Relaxed surfaces of Zr12Si8SeS3 (P21/m)

Miller indices refer to the conventional cell with roughly a = 7.5 Å, b = 3.8 Å, c = 30.8 Å, beta = 90.0°. A slab's termination, or an adsorbate's site, needn't be the most stable one. Unless it was free, the lattice is the bulk crystal's, which may come from another functional.

A (001) slab (6 S, 2 Se, 16 Si and 24 Zr atoms), relaxed in RPBE:
48
Lattice="3.7786 0 0 0 7.5023 0 0 0 43.7772" pbc="T T F"
Se 0.945 6.563 7.345
S 0.945 2.812 7.544
Zr 2.834 1.019 8.21
Zr 2.834 4.606 8.21
Zr 0.945 2.812 10.249
Zr 0.945 6.563 10.214
Si 2.834 0.931 10.905
Si 2.834 4.694 10.905
Si 0.945 0.934 12.46
Si 0.945 4.691 12.461
Zr 2.834 2.812 13.141
Zr 2.834 6.564 13.139
Zr 0.945 0.937 15.231
Zr 0.945 4.689 15.231
Si 2.834 2.813 15.917
Si 2.834 6.564 15.916
Si 0.945 2.813 17.488
Si 0.945 6.564 17.488
Zr 2.834 0.938 18.126
Zr 2.834 4.689 18.126
Zr 0.945 2.811 20.237
Zr 0.945 6.564 20.236
S 2.834 0.936 20.734
S 2.834 4.687 20.734
S 0.945 2.815 23.043
S 0.945 6.566 23.043
Zr 2.834 0.938 23.541
Zr 2.834 4.691 23.54
Zr 0.945 2.814 25.651
Zr 0.945 6.564 25.651
Si 2.834 0.938 26.29
Si 2.834 4.689 26.289
Si 0.945 0.938 27.861
Si 0.945 4.69 27.861
Zr 2.834 2.813 28.546
Zr 2.834 6.566 28.546
Zr 0.945 0.939 30.638
Zr 0.945 4.69 30.637
Si 2.834 2.811 31.317
Si 2.834 6.568 31.317
Si 0.945 2.808 32.872
Si 0.945 6.572 32.872
Zr 2.834 4.69 33.528
Zr 2.834 0.939 33.563
Zr 0.945 2.897 35.567
Zr 0.945 6.484 35.567
S 2.834 4.69 36.233
Se 2.834 0.939 36.432

A (001) slab with O added as an adsorbate (1 O, 12 S, 4 Se, 32 Si and 48 Zr atoms), relaxed in RPBE with the first 48 atoms held:
97
Lattice="-7.5572 0 0 -3.7786 -7.5023 0 0 0 43.7772" pbc="T T F"
Se -6.613 -0.939 6.095
Se -2.834 -0.939 6.095
S -6.613 -4.69 6.294
S -2.834 -4.69 6.294
Zr -8.502 -6.484 6.96
Zr -4.723 -6.484 6.96
Zr -8.502 -2.897 6.96
Zr -4.723 -2.897 6.96
Zr -6.613 -4.69 8.999
Zr -2.834 -4.69 8.999
Zr -6.613 -0.939 8.964
Zr -2.834 -0.939 8.964
Si -8.502 -6.572 9.655
Si -4.723 -6.572 9.655
Si -8.502 -2.808 9.655
Si -4.723 -2.808 9.655
Si -10.391 -6.568 11.21
Si -6.613 -6.568 11.21
Si -6.613 -2.811 11.211
Si -2.834 -2.811 11.211
Zr -8.502 -4.69 11.891
Zr -4.723 -4.69 11.891
Zr -4.723 -0.939 11.889
Zr -0.945 -0.939 11.889
Zr -10.391 -6.566 13.981
Zr -6.613 -6.566 13.981
Zr -6.613 -2.813 13.981
Zr -2.834 -2.813 13.981
Si -8.502 -4.69 14.667
Si -4.723 -4.69 14.667
Si -4.723 -0.938 14.666
Si -0.945 -0.938 14.666
Si -6.613 -4.689 16.238
Si -2.834 -4.689 16.238
Si -6.613 -0.938 16.238
Si -2.834 -0.938 16.238
Zr -8.502 -6.564 16.876
Zr -4.723 -6.564 16.876
Zr -8.502 -2.814 16.876
Zr -4.723 -2.814 16.876
Zr -6.613 -4.691 18.987
Zr -2.834 -4.691 18.987
Zr -6.613 -0.938 18.986
Zr -2.834 -0.938 18.986
S -8.502 -6.566 19.484
S -4.723 -6.566 19.484
S -8.502 -2.815 19.484
S -4.723 -2.815 19.484
S -6.613 -4.697 21.791
S -2.834 -4.691 21.79
S -6.613 -0.943 21.788
S -2.834 -0.943 21.792
Zr -8.507 -6.57 22.289
Zr -4.718 -6.57 22.289
Zr -8.497 -2.815 22.288
Zr -4.728 -2.815 22.288
Zr -6.613 -4.69 24.4
Zr -2.834 -4.694 24.399
Zr -6.613 -0.941 24.399
Zr -2.834 -0.941 24.4
Si -8.502 -6.568 25.04
Si -4.723 -6.568 25.04
Si -8.502 -2.817 25.04
Si -4.724 -2.817 25.04
Si -10.391 -6.568 26.614
Si -6.613 -6.568 26.612
Si -6.613 -2.818 26.613
Si -2.834 -2.817 26.612
Zr -8.502 -4.693 27.3
Zr -4.723 -4.693 27.3
Zr -4.724 -0.941 27.296
Zr -0.944 -0.941 27.296
Zr -10.391 -6.578 29.392
Zr -6.613 -6.573 29.382
Zr -6.613 -2.811 29.39
Zr -2.834 -2.813 29.381
Si -8.503 -4.698 30.074
Si -4.723 -4.698 30.074
Si -4.713 -0.939 30.075
Si -0.955 -0.939 30.075
Si -6.613 -4.71 31.639
Si -2.834 -4.694 31.642
Si -6.613 -0.939 31.645
Si -2.834 -0.938 31.676
Zr -8.513 -6.564 32.31
Zr -4.712 -6.564 32.31
Zr -8.491 -2.831 32.275
Zr -4.734 -2.831 32.275
Zr -6.613 -4.669 34.328
Zr -2.834 -4.57 34.332
Zr -6.613 -1.014 34.33
S -8.424 -2.875 34.938
S -4.801 -2.875 34.938
Zr -2.834 -1.056 35.088
Se -8.578 -6.501 35.155
Se -4.647 -6.501 35.155
O -2.834 -1.139 36.851

A (001) slab (12 S, 4 Se, 32 Si and 48 Zr atoms), relaxed in RPBE with the first 48 atoms held:
96
Lattice="-7.5572 0 0 -3.7786 -7.5023 0 0 0 43.7772" pbc="T T F"
Se -6.613 -0.939 6.095
Se -2.834 -0.939 6.095
S -6.613 -4.69 6.294
S -2.834 -4.69 6.294
Zr -8.502 -6.484 6.96
Zr -4.723 -6.484 6.96
Zr -8.502 -2.897 6.96
Zr -4.723 -2.897 6.96
Zr -6.613 -4.69 8.999
Zr -2.834 -4.69 8.999
Zr -6.613 -0.939 8.964
Zr -2.834 -0.939 8.964
Si -8.502 -6.572 9.655
Si -4.723 -6.572 9.655
Si -8.502 -2.808 9.655
Si -4.723 -2.808 9.655
Si -10.391 -6.568 11.21
Si -6.613 -6.568 11.21
Si -6.613 -2.811 11.211
Si -2.834 -2.811 11.211
Zr -8.502 -4.69 11.891
Zr -4.723 -4.69 11.891
Zr -4.723 -0.939 11.889
Zr -0.945 -0.939 11.889
Zr -10.391 -6.566 13.981
Zr -6.613 -6.566 13.981
Zr -6.613 -2.813 13.981
Zr -2.834 -2.813 13.981
Si -8.502 -4.69 14.667
Si -4.723 -4.69 14.667
Si -4.723 -0.938 14.666
Si -0.945 -0.938 14.666
Si -6.613 -4.689 16.238
Si -2.834 -4.689 16.238
Si -6.613 -0.938 16.238
Si -2.834 -0.938 16.238
Zr -8.502 -6.564 16.876
Zr -4.723 -6.564 16.876
Zr -8.502 -2.814 16.876
Zr -4.723 -2.814 16.876
Zr -6.613 -4.691 18.987
Zr -2.834 -4.691 18.987
Zr -6.613 -0.938 18.986
Zr -2.834 -0.938 18.986
S -8.502 -6.566 19.484
S -4.723 -6.566 19.484
S -8.502 -2.815 19.484
S -4.723 -2.815 19.484
S -6.613 -4.695 21.792
S -2.834 -4.69 21.792
S -6.613 -0.942 21.791
S -2.834 -0.94 21.792
Zr -8.506 -6.57 22.286
Zr -4.719 -6.57 22.286
Zr -8.499 -2.817 22.285
Zr -4.726 -2.817 22.285
Zr -6.613 -4.696 24.398
Zr -2.834 -4.696 24.398
Zr -6.613 -0.946 24.398
Zr -2.834 -0.945 24.398
Si -8.502 -6.572 25.037
Si -4.723 -6.572 25.037
Si -8.502 -2.821 25.037
Si -4.723 -2.821 25.037
Si -10.391 -6.572 26.608
Si -6.613 -6.572 26.608
Si -6.613 -2.821 26.607
Si -2.834 -2.821 26.607
Zr -8.502 -4.698 27.295
Zr -4.723 -4.698 27.295
Zr -4.723 -0.945 27.295
Zr -0.945 -0.945 27.295
Zr -10.391 -6.573 29.387
Zr -6.613 -6.574 29.387
Zr -6.613 -2.822 29.387
Zr -2.834 -2.822 29.387
Si -8.502 -4.701 30.068
Si -4.723 -4.701 30.068
Si -4.724 -0.944 30.068
Si -0.944 -0.944 30.068
Si -6.613 -4.704 31.618
Si -2.834 -4.704 31.618
Si -6.613 -0.942 31.618
Si -2.834 -0.942 31.618
Zr -8.502 -6.574 32.315
Zr -4.723 -6.574 32.315
Zr -8.502 -2.823 32.282
Zr -4.723 -2.823 32.282
Zr -6.613 -4.627 34.318
Zr -2.834 -4.627 34.318
Zr -6.613 -1.02 34.317
Zr -2.834 -1.019 34.317
S -8.502 -2.823 34.992
S -4.723 -2.823 34.992
Se -8.502 -6.575 35.195
Se -4.723 -6.575 35.195
